Relaxed structures from a DFT study of Cd on Ga's site in Ga2O3 (C2/m); on the Ga site with 6 O at 1.94 to 2.07 Å

They can include metastable forms, forms that only their symmetry keeps from distorting, and reference structures, such as a clean host or a free molecule. Many lattices were held, and may come from another functional. Learned potentials proposed many of the starting structures, and made any amorphous part.

A supercell with the defect (1 Cd, 67 Ga and 102 O atoms, charge -1), relaxed in r2SCAN:
170
Lattice="-3.3507 -4.5598 -11.2842 -1.3888 -12.1593 5.641 -10.8679 6.0797 -5.6454" pbc="T T T"
Ga -13.511 1.516 -15.263
O -13.037 -4.566 -13.501
O -13.053 -1.521 -13.494
O -13.036 1.523 -13.489
Ga -10.187 -3.051 -12.952
Ga -10.185 -0.013 -12.954
O -9.178 -4.564 -12.674
O -9.194 -1.535 -12.654
Ga -13.399 -6.085 -12.342
Ga -13.41 -3.044 -12.341
Ga -13.409 0.001 -12.331
O -11.509 -6.088 -11.657
O -11.529 -3.036 -11.656
O -5.378 -4.558 -11.645
O -11.524 -0.009 -11.647
O -13.562 -7.603 -10.944
O -7.433 -6.077 -10.946
O -13.577 -4.558 -10.947
O -7.443 -3.052 -10.919
O -13.585 -1.52 -10.936
Ga -11.699 -10.657 -10.26
Ga -11.696 -4.545 -10.264
Ga -11.673 -7.601 -10.239
Ga -5.552 -6.079 -10.229
Ga -5.533 -3.034 -10.246
Ga -11.694 -1.513 -10.248
Ga -11.696 1.521 -10.238
O -9.8 -4.534 -9.969
O -9.759 -7.6 -9.857
O -3.638 -6.082 -9.919
O -9.788 -1.516 -9.917
O -9.798 1.51 -9.907
Ga -8.78 -6.038 -9.653
Ga -8.781 -9.162 -9.647
Ga -8.787 -3.036 -9.616
Ga -8.784 0 -9.628
O -12.059 -12.172 -9.086
O -12.084 -9.146 -9.124
O -5.9 -7.599 -9.065
O -12.083 -6.055 -9.126
O -5.853 -4.542 -9.1
O -12.058 -3.03 -9.092
O -5.894 -1.521 -9.081
O -12.061 0.002 -9.086
O -12.04 3.048 -9.079
O -8.157 -9.383 -7.967
O -8.157 -5.817 -7.972
O -8.312 0.017 -7.853
O -8.323 -12.218 -7.838
O -8.32 -2.983 -7.848
Ga -5.436 -13.682 -7.305
Ga -5.451 -10.648 -7.31
Ga -11.656 -9.156 -7.337
Ga -5.42 -7.601 -7.284
Ga -11.656 -6.045 -7.339
Ga -5.453 -4.556 -7.314
Ga -11.573 -3.029 -7.319
Ga -5.44 -1.517 -7.306
Ga -11.581 0.006 -7.315
Ga -11.573 3.04 -7.305
O -10.8 -7.6 -7.07
O -4.436 -12.166 -7.024
O -10.595 -10.641 -7.034
O -4.435 -9.137 -7.031
O -4.434 -6.064 -7.03
O -10.594 -4.559 -7.041
O -4.444 -3.035 -7.019
O -10.582 -1.508 -7.025
O -10.58 1.52 -7.019
O -10.575 4.556 -7.02
Cd -8.675 -7.599 -6.802
Ga -8.67 -13.704 -6.671
Ga -8.665 -10.679 -6.68
Ga -8.664 -4.521 -6.687
Ga -2.552 -3.043 -6.675
Ga -8.67 -1.494 -6.686
Ga -8.67 1.527 -6.692
O -6.765 -13.697 -5.995
O -6.745 -10.691 -5.981
O -12.939 -9.147 -5.981
O -12.937 -6.049 -5.981
O -6.746 -4.512 -5.987
O -6.77 -1.498 -6.001
O -6.776 1.522 -5.998
O -6.613 -7.602 -5.878
O -8.831 -12.202 -5.28
O -2.716 -4.565 -5.283
O -8.829 -2.999 -5.294
O -2.701 -1.516 -5.28
O -8.836 0.009 -5.29
O -8.835 3.033 -5.29
O -8.802 -9.3 -5.216
O -8.802 -5.901 -5.221
Ga -6.924 -12.161 -4.594
Ga -6.938 -9.125 -4.588
Ga -13.054 -7.599 -4.605
Ga -6.941 -6.077 -4.593
Ga -6.931 -3.037 -4.607
Ga -6.941 0 -4.603
Ga -6.95 3.035 -4.602
O -5.01 -15.196 -4.273
O -5.009 -12.175 -4.26
O -11.138 -7.599 -4.285
O -11.181 -4.551 -4.269
O -5.024 -3.021 -4.264
O -11.158 -1.526 -4.286
O -5.034 0.007 -4.264
O -11.162 1.52 -4.282
O -5.022 -9.137 -4.23
O -5.029 -6.065 -4.234
Ga -4.008 -13.686 -3.971
Ga -4.023 -10.65 -3.971
Ga -10.162 -9.138 -3.987
Ga -4.052 -7.598 -3.979
Ga -10.158 -6.062 -3.988
Ga -4.042 -4.547 -3.972
Ga -10.163 -3.045 -3.994
Ga -4.03 -1.507 -3.975
Ga -10.174 -0.003 -3.985
Ga -10.167 3.036 -3.984
O -7.254 -10.661 -3.417
O -7.331 -7.6 -3.421
O -7.258 -4.536 -3.426
O -7.294 -1.518 -3.446
O -7.307 1.514 -3.442
O -3.549 -13.682 -2.192
O -3.559 -10.645 -2.192
O -9.712 -9.121 -2.205
O -3.567 -7.6 -2.202
O -9.705 -6.077 -2.206
O -3.555 -4.551 -2.203
O -9.692 -3.044 -2.219
O -3.554 -1.521 -2.205
O -3.565 1.507 -2.197
Ga -6.83 -7.596 -1.662
Ga -6.814 -4.554 -1.659
Ga -6.824 -1.524 -1.675
Ga -6.816 -10.638 -1.647
O -5.827 -12.163 -1.354
O -5.831 -9.112 -1.356
O -5.826 -6.08 -1.373
O -11.956 -4.562 -1.379
O -5.823 -3.033 -1.347
Ga -10.059 -7.6 -1.06
Ga -10.048 -4.558 -1.054
Ga -3.933 -12.16 -1.031
Ga -3.925 -9.115 -1.04
Ga -3.92 -6.079 -1.048
Ga -3.912 -3.039 -1.044
Ga -3.916 -0.008 -1.042
O -2.039 -9.111 -0.36
O -8.175 -7.609 -0.366
O -2.039 -6.078 -0.362
O -8.158 -4.556 -0.366
O -2.031 -3.038 -0.346
O -10.228 -6.092 0.34
O -4.087 -4.558 0.34
O -4.105 -10.623 0.368
O -4.095 -7.595 0.366
Ga -2.199 -7.606 1.038
Ga -2.214 -10.637 1.052
Ga -2.209 -4.562 1.058
O -6.451 -6.106 1.326
O -6.437 -9.12 1.377
Ga -5.434 -10.631 1.675
Ga -5.433 -7.602 1.674
O -2.557 -12.166 2.206
O -2.565 -9.119 2.207
O -2.509 -6.098 2.189
Ga -2.085 -12.16 3.977
